Relaxed structures from a DFT study of one Pt atom on free-standing monolayer 1H-MoTe2 with two Te vacancies, one in each face and as close as they can be

They can include metastable forms and reference structures, such as a clean host or a free molecule. Learned potentials proposed many of the starting structures, and made any amorphous part.

A slab (Mo21PtTe40), relaxed in r2SCAN+rVV10:
62
Lattice="15.928 3.0653 0 -10.6187 12.2614 0 0 0 18" pbc="T T F"
Te -1.73 2.914 6.603
Te 1.667 2.879 6.647
Te 5.271 3.054 6.626
Te 8.86 3.087 6.612
Te 12.538 3.118 6.618
Te -3.563 6.113 6.61
Te -0.026 6.117 6.598
Te 3.493 6.084 6.613
Te 7.05 6.151 6.61
Te 10.588 6.156 6.6
Te -1.797 9.222 6.612
Te 1.786 9.243 6.609
Te 5.285 9.231 6.624
Te 8.783 9.265 6.636
Te -3.616 12.287 6.639
Te -0.011 12.308 6.601
Te 3.631 12.44 6.642
Te -5.408 9.248 6.737
Te -7.293 12.253 6.756
Te 6.96 12.455 6.763
Mo 5.234 1.054 8.448
Mo 14.501 3.898 8.399
Mo -0.045 4.048 8.385
Mo 3.476 4.023 8.412
Mo 7.066 4.106 8.403
Mo 10.66 4.12 8.388
Mo -5.333 7.119 8.432
Mo 5.259 7.15 8.402
Mo 12.397 7.093 8.383
Mo -1.787 7.152 8.394
Mo 1.744 7.16 8.389
Mo 8.813 7.193 8.41
Mo -3.537 10.257 8.434
Mo 0.005 10.255 8.386
Mo 3.556 10.299 8.409
Mo 7.003 10.266 8.448
Mo -1.799 13.305 8.408
Mo 1.776 13.344 8.39
Mo 1.308 0.834 8.455
Mo 5.216 13.775 8.457
Mo -7.162 10.261 8.576
Te -1.735 2.918 10.167
Te 1.632 2.963 10.189
Te 5.288 3.104 10.212
Te 8.876 3.097 10.185
Te 12.53 3.12 10.161
Te -3.52 6.063 10.188
Te -0.023 6.116 10.179
Te 3.482 6.097 10.188
Te 7.048 6.15 10.196
Te 10.607 6.147 10.182
Te -1.732 9.208 10.191
Te 1.773 9.233 10.178
Te 5.249 9.192 10.21
Te 8.794 9.235 10.224
Te -3.584 12.295 10.222
Te -0.003 12.301 10.184
Te 3.542 12.421 10.198
Te -5.129 9.086 10.301
Te 6.761 12.349 10.274
Te -7.305 12.477 10.279
Pt -7.084 10.207 11.402

A slab (Mo21PtTe40), relaxed in r2SCAN+rVV10:
62
Lattice="15.928 3.0653 0 -10.6187 12.2614 0 0 0 18" pbc="T T F"
Te -1.754 3.052 7.094
Te 1.756 3.05 7.102
Te 8.836 3.06 7.148
Te 12.407 3.064 7.102
Te 3.538 6.144 7.148
Te -1.771 9.197 7.145
Te 8.858 9.189 7.148
Te -7.102 12.254 7.094
Te 3.543 12.284 7.094
Te 7.07 12.279 7.102
Te -3.535 6.145 7.152
Te 7.077 6.131 7.155
Te 1.753 9.196 7.152
Te -3.532 12.25 7.151
Te 5.281 3.048 7.343
Te -0.002 6.086 7.342
Te 10.645 6.118 7.343
Te -5.35 9.219 7.342
Te 5.305 9.228 7.343
Te 0.038 12.285 7.342
Pt -0.001 0.001 9
Mo 2.077 1.193 9
Mo -0.004 3.843 9
Mo 10.627 3.903 9
Mo 7.181 4.145 9
Mo -3.369 4.171 9
Mo 3.373 4.172 9
Mo 13.856 4.27 9
Mo -5.312 7.02 9
Mo 5.306 7.034 9
Mo -1.884 7.223 9
Mo 1.883 7.219 9
Mo 8.745 7.213 9
Mo -0.005 10.087 9
Mo -7.292 10.343 9
Mo -3.425 10.282 9
Mo 3.38 10.326 9
Mo 7.232 10.318 9
Mo 5.301 12.933 9
Mo -5.325 13.093 9
Mo -1.886 13.351 9
Mo 1.983 13.405 9
Te 5.282 3.048 10.657
Te -0.002 6.086 10.658
Te 10.645 6.118 10.657
Te -5.35 9.219 10.658
Te 5.305 9.227 10.657
Te 0.038 12.285 10.658
Te -3.535 6.145 10.848
Te 7.077 6.131 10.845
Te 1.753 9.196 10.848
Te -3.532 12.25 10.848
Te -1.754 3.052 10.906
Te 1.756 3.05 10.898
Te 8.836 3.06 10.852
Te 12.407 3.064 10.898
Te 3.538 6.144 10.852
Te -1.771 9.197 10.855
Te 8.858 9.189 10.852
Te -7.102 12.254 10.906
Te 3.543 12.284 10.906
Te 7.07 12.28 10.898

A slab (Mo21PtTe40), relaxed in r2SCAN+rVV10:
62
Lattice="15.928 3.0653 0 -10.6187 12.2614 0 0 0 18" pbc="T T F"
Te -1.703 2.93 7.104
Te 1.703 2.916 7.109
Te 5.301 3.052 7.091
Te 8.893 3.07 7.098
Te 12.549 3.084 7.109
Te -3.532 6.102 7.105
Te 0.002 6.096 7.099
Te 3.519 6.09 7.098
Te 7.077 6.131 7.093
Te 10.633 6.132 7.092
Te -5.343 9.211 7.099
Te -1.771 9.197 7.104
Te 1.789 9.219 7.105
Te 5.299 9.21 7.092
Te 8.821 9.234 7.098
Te -7.232 12.27 7.103
Te -3.571 12.269 7.105
Te 0.027 12.283 7.099
Te 3.621 12.389 7.104
Te 6.981 12.393 7.109
Mo 1.48 0.845 8.893
Mo 5.25 1.027 8.891
Mo 14.455 3.926 8.894
Mo 0 4.034 8.897
Mo 3.517 4.027 8.889
Mo 7.09 4.081 8.884
Mo 10.68 4.1 8.889
Mo -1.763 7.135 8.89
Mo 1.768 7.145 8.888
Mo 5.296 7.146 8.884
Mo 12.412 7.101 8.891
Mo -5.318 7.157 8.888
Mo 8.847 7.167 8.885
Mo -7.128 10.243 8.897
Mo -3.561 10.22 8.89
Mo 0.01 10.235 8.89
Mo 3.571 10.266 8.891
Mo 7.036 10.267 8.889
Mo -1.764 13.288 8.888
Mo 1.813 13.312 8.897
Mo 5.298 13.623 8.893
Te -1.715 2.93 10.661
Te 1.714 2.916 10.655
Te 5.306 3.057 10.682
Te 8.887 3.074 10.674
Te 12.544 3.094 10.656
Te -3.534 6.102 10.674
Te 0.003 6.104 10.684
Te 3.525 6.093 10.674
Te 7.077 6.131 10.675
Te 10.626 6.134 10.682
Te -5.337 9.206 10.684
Te -1.771 9.197 10.675
Te 1.79 9.217 10.674
Te 5.301 9.203 10.682
Te 8.82 9.227 10.674
Te -7.227 12.282 10.661
Te -3.57 12.27 10.674
Te 0.02 12.28 10.684
Te 3.628 12.379 10.661
Te 6.975 12.384 10.656
Pt 0 0.001 10.909
